Relaxed point defects in Sc2O3 (R-3c)

Each is one defect in a periodic cell, named by the atoms that it adds and removes. Nearby atoms may have rearranged, and its site needn't be the most stable one. Unless it was free, the lattice is the bulk crystal's, which may come from another functional.

One interstitial N atom (NO114Sc76, charge -1), loosely relaxed in r2SCAN:
191
Lattice="0 0 -14.2216 7.999 10.7758 4.7405 13.3316 -1.5394 -4.7405" pbc="T T T"
O 14.417 0.006 -17.8
Sc 10.648 -0.005 -16.277
O 7.199 -0.155 -15.408
O 9.857 1.706 -15.416
O 15.207 1.729 -15.432
O 12.269 3.064 -15.406
O 15.2 4.478 -15.41
O 12.427 -0.145 -15.349
Sc 13.354 1.5 -14.558
Sc 8.001 1.544 -14.543
Sc 16.002 6.161 -14.537
Sc 10.681 3.07 -13.907
Sc 15.99 3.071 -13.92
Sc 18.682 7.706 -13.892
O 3.652 0.252 -13.235
O 3.468 2.977 -13.092
O 8.795 0.158 -13.04
O 14.096 0.167 -12.992
O 11.731 1.544 -13.021
O 6.426 1.558 -13.042
O 8.812 2.924 -13.039
O 14.128 2.919 -13.038
O 11.46 4.774 -13.033
O 16.783 4.771 -13.035
O 14.401 6.157 -13.03
O 16.799 7.541 -13.035
O 19.476 9.396 -13.026
Sc 5.372 0 -12.183
Sc 10.651 0.014 -12.162
Sc 7.994 4.614 -12.176
Sc 13.33 4.615 -12.173
Sc 15.986 9.231 -12.175
Sc 0.04 0.024 -12.073
Sc 2.727 1.528 -11.607
Sc 8.004 1.548 -11.534
Sc 13.327 1.542 -11.527
Sc 5.327 6.157 -11.536
Sc 10.667 6.164 -11.521
Sc 15.993 6.164 -11.53
O 6.963 0.006 -10.66
O 12.256 -0.005 -10.661
O 4.578 1.378 -10.689
O 9.868 1.385 -10.66
O 15.203 1.38 -10.671
O 7.204 3.234 -10.668
O 12.53 3.246 -10.662
O 4.266 4.619 -10.672
O 9.592 4.62 -10.668
O 14.922 4.624 -10.667
O 7.188 5.975 -10.677
O 12.532 6.006 -10.66
O 17.865 6.003 -10.665
O 9.881 7.861 -10.653
O 15.18 7.857 -10.667
O 12.248 9.241 -10.666
O 17.581 9.218 -10.675
N 1.576 0.315 -10.366
Sc 5.333 3.076 -9.81
Sc 10.664 3.086 -9.8
Sc 15.993 3.079 -9.811
Sc 7.992 7.694 -9.835
Sc 13.305 7.716 -9.789
Sc 18.665 7.694 -9.805
Sc 5.344 -0.005 -9.165
Sc 10.663 0.001 -9.153
Sc 7.994 4.615 -9.165
Sc 13.326 4.626 -9.159
Sc 16.003 9.231 -9.168
Sc 10.616 9.303 -9.089
Sc 21.274 9.22 -9.046
O 8.664 9.038 -8.414
O 8.8 -0.16 -8.286
O 14.127 -0.158 -8.294
O 6.135 1.703 -8.297
O 11.461 1.702 -8.3
O 3.734 3.069 -8.305
O 9.068 3.078 -8.297
O 14.402 3.085 -8.304
O 6.127 4.455 -8.297
O 11.457 4.468 -8.293
O 16.789 4.468 -8.304
O 8.796 6.302 -8.305
O 14.111 6.318 -8.289
O 6.372 7.67 -8.309
O 11.714 7.738 -8.276
O 17.056 7.681 -8.305
O 14.146 9.067 -8.291
O 19.384 9.07 -8.274
O 3.523 -0.186 -8.228
Sc 2.663 1.522 -7.457
Sc 7.997 1.539 -7.432
Sc 13.331 1.548 -7.436
Sc 5.324 6.151 -7.436
Sc 10.657 6.171 -7.423
Sc 15.983 6.161 -7.432
Sc 5.328 3.072 -6.795
Sc 10.662 3.079 -6.79
Sc 16.002 3.092 -6.798
Sc 8.004 7.703 -6.827
Sc 13.322 7.708 -6.776
Sc 18.646 7.698 -6.782
O 10.024 10.247 -6.752
O 1.861 0.159 -5.923
O 7.194 0.16 -5.929
O 12.53 0.166 -5.934
O 4.255 1.539 -5.926
O 9.593 1.536 -5.926
O 14.915 1.564 -5.945
O 7.2 2.924 -5.928
O 12.529 2.926 -5.93
O 4.532 4.771 -5.925
O 9.867 4.768 -5.925
O 15.192 4.779 -5.927
O 6.923 6.164 -5.935
O 12.255 6.161 -5.922
O 17.582 6.156 -5.926
O 9.844 7.514 -5.904
O 15.2 7.539 -5.923
O 7.246 9.39 -5.882
O 12.58 9.396 -5.893
O 17.861 9.397 -5.911
Sc 5.327 -0.001 -5.06
Sc 10.67 -0.005 -5.054
Sc 7.996 4.628 -5.068
Sc 13.323 4.62 -5.058
Sc 15.997 9.233 -5.053
Sc 21.326 9.234 -5.05
Sc 10.653 9.267 -5.031
Sc 2.663 1.542 -4.429
Sc 7.997 1.542 -4.425
Sc 13.334 1.535 -4.423
Sc 5.33 6.162 -4.425
Sc 10.658 6.17 -4.419
Sc 15.991 6.159 -4.418
O 3.732 0.003 -3.552
O 9.055 -0.006 -3.567
O 6.13 1.38 -3.566
O 11.461 1.382 -3.562
O 3.458 3.244 -3.566
O 8.797 3.238 -3.559
O 14.121 3.24 -3.563
O 6.409 4.631 -3.563
O 11.733 4.619 -3.554
O 17.069 4.627 -3.558
O 14.124 6.002 -3.552
O 6.126 7.857 -3.551
O 16.789 7.852 -3.551
O 19.733 9.24 -3.552
O 8.795 5.994 -3.548
O 11.461 7.845 -3.538
O 9.063 9.22 -3.499
O 14.411 9.235 -3.544
Sc 5.334 3.085 -2.714
Sc 10.669 3.076 -2.691
Sc 15.99 3.081 -2.695
Sc 7.992 7.681 -2.676
Sc 13.329 7.7 -2.685
Sc 18.659 7.694 -2.69
Sc 8.005 4.617 -2.052
Sc 5.325 0.005 -2.041
Sc 13.328 4.611 -2.046
Sc 10.665 9.226 -2.028
Sc 15.995 9.236 -2.043
Sc 21.322 9.236 -2.037
O 1.86 -0.147 -1.178
O 4.544 1.739 -1.243
O 6.934 3.08 -1.199
O 4.546 4.478 -1.208
O 9.872 4.463 -1.186
O 7.202 6.312 -1.177
O 12.534 6.31 -1.179
O 17.862 6.315 -1.189
O 9.587 7.686 -1.165
O 14.925 7.699 -1.176
O 7.19 9.078 -1.179
O 12.535 9.065 -1.163
O 17.865 9.078 -1.181
Sc 2.685 1.565 -0.369
Sc 5.329 6.162 -0.321
Sc 10.666 6.153 -0.311
Sc 5.339 3.082 0.301
Sc 8 7.697 0.33
Sc 13.327 7.694 0.329
O 6.13 4.777 1.172
O 9.069 6.159 1.196
O 6.13 7.54 1.182
O 11.459 7.538 1.192
O 8.793 9.396 1.194
O 14.119 9.398 1.189
Sc 10.666 9.235 2.079
O 6.907 9.23 3.526

One interstitial N atom (NO114Sc76, charge +1, atomic moments summing to 1.6 μB), loosely relaxed in r2SCAN:
191
Lattice="0 0 -14.2216 7.999 10.7758 4.7405 13.3316 -1.5394 -4.7405" pbc="T T T"
O 14.398 0.027 -17.787
Sc 10.675 -0.102 -16.262
O 7.195 -0.169 -15.402
O 12.532 -0.169 -15.401
O 15.18 1.725 -15.432
O 12.24 3.085 -15.403
O 15.248 4.473 -15.398
O 9.87 1.599 -15.336
Sc 7.967 1.519 -14.51
Sc 13.324 1.531 -14.545
Sc 16.025 6.181 -14.521
Sc 13.316 -1.539 -13.901
Sc 16.008 3.073 -13.901
Sc 18.673 7.694 -13.905
Sc 10.665 3.08 -13.815
O 14.127 2.925 -13.054
O 8.78 0.143 -13.017
O 3.456 0.168 -13.038
O 14.128 0.16 -13.046
O 6.399 1.545 -13.031
O 11.742 1.529 -13.026
O 3.46 2.936 -13.049
O 8.793 2.905 -13.013
O 11.47 4.775 -13.027
O 16.799 4.771 -13.033
O 14.412 6.155 -13.038
O 16.802 7.539 -13.034
O 19.467 9.381 -13.035
Sc 0.02 0.012 -12.183
Sc 5.328 0.002 -12.176
Sc 10.658 -0.008 -12.165
Sc 7.992 4.618 -12.172
Sc 13.346 4.619 -12.167
Sc 15.981 9.229 -12.171
Sc 7.999 1.535 -11.512
Sc 13.333 1.532 -11.531
Sc 2.671 1.567 -11.546
Sc 5.332 6.156 -11.533
Sc 10.668 6.158 -11.531
Sc 16.006 6.156 -11.525
O 1.587 0.043 -10.676
O 6.924 -0.005 -10.661
O 12.26 -0.001 -10.663
O 4.532 1.383 -10.67
O 9.871 1.379 -10.664
O 15.206 1.375 -10.676
O 7.203 3.239 -10.664
O 12.54 3.233 -10.672
O 4.253 4.606 -10.686
O 9.597 4.616 -10.669
O 14.932 4.615 -10.672
O 7.199 5.997 -10.676
O 12.538 5.996 -10.665
O 17.871 5.99 -10.666
O 15.194 7.846 -10.665
O 9.871 7.856 -10.672
O 12.258 9.233 -10.673
O 17.578 9.195 -10.662
Sc 5.337 3.078 -9.81
Sc 10.67 3.075 -9.803
Sc 16.008 3.071 -9.823
Sc 8 7.698 -9.825
Sc 13.329 7.696 -9.806
Sc 18.668 7.676 -9.793
Sc 5.352 0.003 -9.157
Sc 10.665 0.001 -9.154
Sc 7.997 4.615 -9.165
Sc 13.349 4.61 -9.171
Sc 10.663 9.248 -9.171
Sc 15.995 9.226 -9.156
O 8.794 -0.162 -8.297
O 14.141 -0.168 -8.299
O 3.468 -0.148 -8.305
O 6.143 1.698 -8.302
O 11.457 1.704 -8.293
O 3.74 3.073 -8.307
O 9.081 3.083 -8.294
O 14.424 3.072 -8.317
O 6.13 4.455 -8.303
O 11.473 4.46 -8.31
O 16.801 4.459 -8.312
O 8.795 6.332 -8.33
O 14.126 6.305 -8.281
O 6.405 7.691 -8.306
O 11.743 7.709 -8.308
O 17.071 7.695 -8.288
O 8.788 9.092 -8.317
O 14.128 9.071 -8.291
O 19.456 9.075 -8.294
Sc 13.341 1.54 -7.455
Sc 10.666 6.158 -7.518
Sc 2.664 1.54 -7.436
Sc 8.012 1.54 -7.436
Sc 5.334 6.146 -7.435
Sc 16.011 6.158 -7.441
Sc 13.334 -1.533 -6.79
Sc 16.033 3.048 -6.828
Sc 5.334 3.065 -6.799
Sc 10.674 3.095 -6.789
Sc 7.972 7.709 -6.823
Sc 13.327 7.705 -6.794
Sc 18.664 7.701 -6.782
O 12.597 2.924 -6.006
O 9.796 4.848 -6.013
O 9.874 7.63 -5.993
O 1.867 0.152 -5.936
O 7.203 0.153 -5.93
O 12.53 0.169 -5.924
O 4.262 1.527 -5.937
O 9.605 1.557 -5.917
O 14.936 1.551 -5.926
O 7.2 2.908 -5.928
O 4.546 4.767 -5.935
O 15.262 4.761 -5.946
O 12.243 6.147 -5.929
O 6.931 6.159 -5.933
O 17.588 6.171 -5.913
O 15.187 7.522 -5.913
O 7.198 9.399 -5.935
O 12.541 9.407 -5.933
O 17.867 9.393 -5.919
Sc 13.449 4.629 -5.184
Sc 0.002 0 -5.059
Sc 5.327 -0.014 -5.07
Sc 10.661 -0.002 -5.059
Sc 7.974 4.605 -5.066
Sc 15.998 9.235 -5.065
Sc 10.68 9.333 -5.079
Sc 10.533 6.353 -4.576
Sc 2.672 1.529 -4.429
Sc 7.985 1.519 -4.429
Sc 13.311 1.552 -4.433
Sc 5.334 6.152 -4.425
Sc 16.013 6.178 -4.406
N 11.421 4.146 -4.125
O 3.738 -0.012 -3.566
O 6.127 1.365 -3.563
O 3.48 3.228 -3.571
O 6.401 4.613 -3.558
O 17.062 4.622 -3.559
O 8.78 6.01 -3.581
O 14.087 5.96 -3.575
O 11.458 7.884 -3.593
O 16.798 7.856 -3.553
O 9.071 9.231 -3.574
O 14.4 9.221 -3.558
O 19.74 9.241 -3.552
O 9.07 -0.004 -3.543
O 11.461 1.341 -3.521
O 8.767 3.213 -3.522
O 14.058 3.29 -3.55
O 6.121 7.851 -3.55
O 11.544 4.982 -3.148
Sc 5.346 3.06 -2.699
Sc 16.003 3.079 -2.712
Sc 7.985 7.708 -2.686
Sc 13.317 7.687 -2.7
Sc 18.673 7.701 -2.688
Sc 10.527 2.878 -2.521
Sc 5.325 -0.005 -2.055
Sc 10.658 9.232 -2.058
Sc 15.994 9.23 -2.051
Sc 7.976 4.627 -2.046
Sc 13.427 4.611 -1.943
O 1.872 -0.155 -1.191
O 4.534 1.697 -1.192
O 6.931 3.07 -1.183
O 4.552 4.459 -1.197
O 7.195 6.323 -1.187
O 12.552 6.306 -1.16
O 17.876 6.317 -1.186
O 9.596 7.681 -1.197
O 14.926 7.679 -1.2
O 7.206 9.078 -1.186
O 12.53 9.063 -1.199
O 17.864 9.079 -1.181
O 9.819 4.399 -1.129
Sc 2.66 1.544 -0.33
Sc 10.657 6.142 -0.324
Sc 5.329 6.162 -0.323
Sc 5.333 3.085 0.311
Sc 8 7.694 0.325
Sc 13.327 7.686 0.32
O 6.126 4.78 1.179
O 9.073 6.15 1.181
O 6.129 7.539 1.184
O 11.455 7.528 1.175
O 8.792 9.39 1.185
O 14.125 9.386 1.178
Sc 10.661 9.229 2.041
O 6.926 9.244 3.55

One interstitial N atom (NO114Sc76, charge +2, atomic moments summing to 0.8 μB), relaxed in r2SCAN:
191
Lattice="0 0 -14.2216 7.999 10.7758 4.7405 13.3316 -1.5394 -4.7405" pbc="T T T"
O 14.42 -0.028 -17.773
Sc 10.678 -0.088 -16.247
O 7.198 -0.161 -15.415
O 12.54 -0.185 -15.386
O 9.87 1.642 -15.383
O 15.181 1.713 -15.435
O 12.251 3.074 -15.442
O 15.214 4.466 -15.4
Sc 7.979 1.529 -14.534
Sc 13.326 1.523 -14.546
Sc 16.011 6.172 -14.527
Sc 10.672 3.082 -13.867
Sc 15.995 3.075 -13.897
Sc 18.663 7.688 -13.894
O 3.469 0.182 -13.059
O 3.451 2.934 -13.063
O 14.119 2.923 -13.052
O 8.793 0.159 -13.033
O 14.127 0.161 -13.038
O 11.738 1.541 -13.037
O 6.409 1.553 -13.043
O 8.802 2.924 -13.042
O 11.468 4.777 -13.045
O 16.784 4.775 -13.032
O 14.395 6.153 -13.045
O 16.789 7.534 -13.038
O 19.468 9.363 -13.028
Sc 5.337 0.018 -12.188
Sc 10.661 0.003 -12.167
Sc 7.996 4.621 -12.183
Sc 13.335 4.618 -12.171
Sc 15.984 9.23 -12.177
Sc 8 1.548 -11.53
Sc 13.336 1.536 -11.535
Sc 2.674 1.551 -11.537
Sc 5.341 6.169 -11.531
Sc 10.661 6.165 -11.546
Sc 15.989 6.158 -11.523
O 1.596 0.023 -10.666
O 6.925 0.01 -10.673
O 4.534 1.39 -10.681
O 9.87 1.388 -10.662
O 15.197 1.383 -10.659
O 7.196 3.247 -10.675
O 12.54 3.236 -10.665
O 4.253 4.624 -10.677
O 9.597 4.62 -10.671
O 14.915 4.615 -10.657
O 7.208 6.004 -10.678
O 12.52 5.993 -10.66
O 17.852 5.994 -10.662
O 9.869 7.866 -10.682
O 15.189 7.854 -10.67
O 12.254 9.239 -10.681
O 17.577 9.194 -10.665
O 12.258 0.019 -10.648
Sc 13.323 -1.536 -9.803
Sc 5.328 3.085 -9.813
Sc 10.675 3.085 -9.841
Sc 15.991 3.081 -9.803
Sc 8.008 7.702 -9.813
Sc 13.325 7.701 -9.819
Sc 18.665 7.676 -9.793
Sc 5.332 0.002 -9.175
Sc 7.974 4.635 -9.179
Sc 13.33 4.628 -9.157
Sc 16 9.237 -9.165
Sc 10.666 9.257 -9.177
Sc 10.658 0.016 -9.146
Sc 21.323 9.232 -9.146
O 3.464 -0.161 -8.299
O 8.785 -0.159 -8.302
O 14.146 -0.153 -8.297
O 6.103 1.699 -8.305
O 11.459 1.729 -8.25
O 3.728 3.077 -8.305
O 9.028 3.058 -8.319
O 11.452 4.445 -8.282
O 6.118 4.46 -8.302
O 16.78 4.458 -8.298
O 8.797 6.329 -8.331
O 14.129 6.318 -8.284
O 6.404 7.686 -8.299
O 11.744 7.724 -8.316
O 17.072 7.709 -8.283
O 8.8 9.075 -8.303
O 14.13 9.085 -8.303
O 19.459 9.082 -8.291
O 14.359 3.095 -8.233
Sc 13.354 1.46 -7.484
Sc 10.669 6.184 -7.507
Sc 2.662 1.538 -7.439
Sc 7.94 1.497 -7.442
Sc 5.321 6.155 -7.431
Sc 16.012 6.175 -7.44
Sc 8.005 10.744 -7.414
Sc 10.469 3.108 -6.876
Sc 5.315 3.082 -6.796
Sc 16.021 3.067 -6.803
Sc 7.977 7.682 -6.808
Sc 13.334 7.736 -6.815
Sc 18.671 7.72 -6.783
O 9.755 4.877 -6.03
O 9.881 7.591 -5.964
O 7.185 0.145 -5.935
O 1.86 0.157 -5.932
O 12.54 0.237 -5.916
O 4.255 1.533 -5.932
O 9.573 1.518 -5.941
O 14.849 1.604 -5.896
O 7.193 2.911 -5.937
O 4.518 4.771 -5.921
O 15.308 4.791 -5.925
O 6.905 6.16 -5.924
O 12.265 6.172 -5.949
O 17.611 6.185 -5.905
O 15.186 7.525 -5.901
O 7.206 9.379 -5.921
O 12.531 9.418 -5.942
O 17.871 9.41 -5.913
O 12.342 3.14 -5.587
Sc 5.319 -0.017 -5.069
Sc 7.944 4.614 -5.057
Sc 13.557 4.847 -5.079
Sc 10.673 9.298 -5.072
Sc 15.992 9.259 -5.07
Sc 10.662 -0.003 -5.043
N 11.328 3.444 -4.694
Sc 10.564 6.29 -4.543
Sc 2.69 1.531 -4.442
Sc 7.975 1.518 -4.432
Sc 5.315 6.165 -4.418
Sc 16.111 6.216 -4.396
Sc 13.391 1.486 -4.318
O 11.682 4.49 -3.849
O 3.736 -0.009 -3.569
O 6.116 1.371 -3.568
O 14.123 3.288 -3.555
O 6.391 4.629 -3.551
O 17.087 4.63 -3.553
O 8.795 6 -3.572
O 11.456 7.843 -3.583
O 9.074 9.224 -3.565
O 14.403 9.239 -3.561
O 9.075 0.005 -3.546
O 11.523 1.27 -3.47
O 3.444 3.234 -3.544
O 8.752 3.216 -3.538
O 14.146 6.006 -3.546
O 6.117 7.854 -3.543
O 16.827 7.891 -3.548
O 19.747 9.273 -3.531
Sc 5.339 3.07 -2.698
Sc 16.027 3.085 -2.703
Sc 7.986 7.7 -2.687
Sc 13.319 7.718 -2.691
Sc 18.693 7.713 -2.676
Sc 10.558 2.91 -2.607
Sc 5.328 -0.002 -2.06
Sc 7.99 4.62 -2.051
Sc 10.646 9.232 -2.055
Sc 0.004 0 -2.033
Sc 13.412 4.58 -1.987
Sc 16.006 9.227 -2.046
O 12.51 6.274 -1.25
O 1.873 -0.137 -1.195
O 4.53 1.705 -1.199
O 6.927 3.078 -1.188
O 9.888 4.43 -1.223
O 4.544 4.46 -1.191
O 7.209 6.32 -1.187
O 17.869 6.325 -1.188
O 9.589 7.693 -1.19
O 14.917 7.683 -1.199
O 7.207 9.086 -1.182
O 12.523 9.057 -1.198
O 17.873 9.084 -1.173
Sc 2.682 1.548 -0.338
Sc 5.352 6.154 -0.328
Sc 10.658 6.15 -0.34
Sc 5.338 3.089 0.312
Sc 8.006 7.701 0.326
Sc 13.328 7.687 0.313
O 6.128 4.784 1.177
O 9.073 6.146 1.167
O 11.459 7.531 1.163
O 6.135 7.551 1.184
O 8.783 9.41 1.194
O 14.12 9.381 1.173
Sc 10.663 9.232 2.035
O 6.932 9.256 3.562
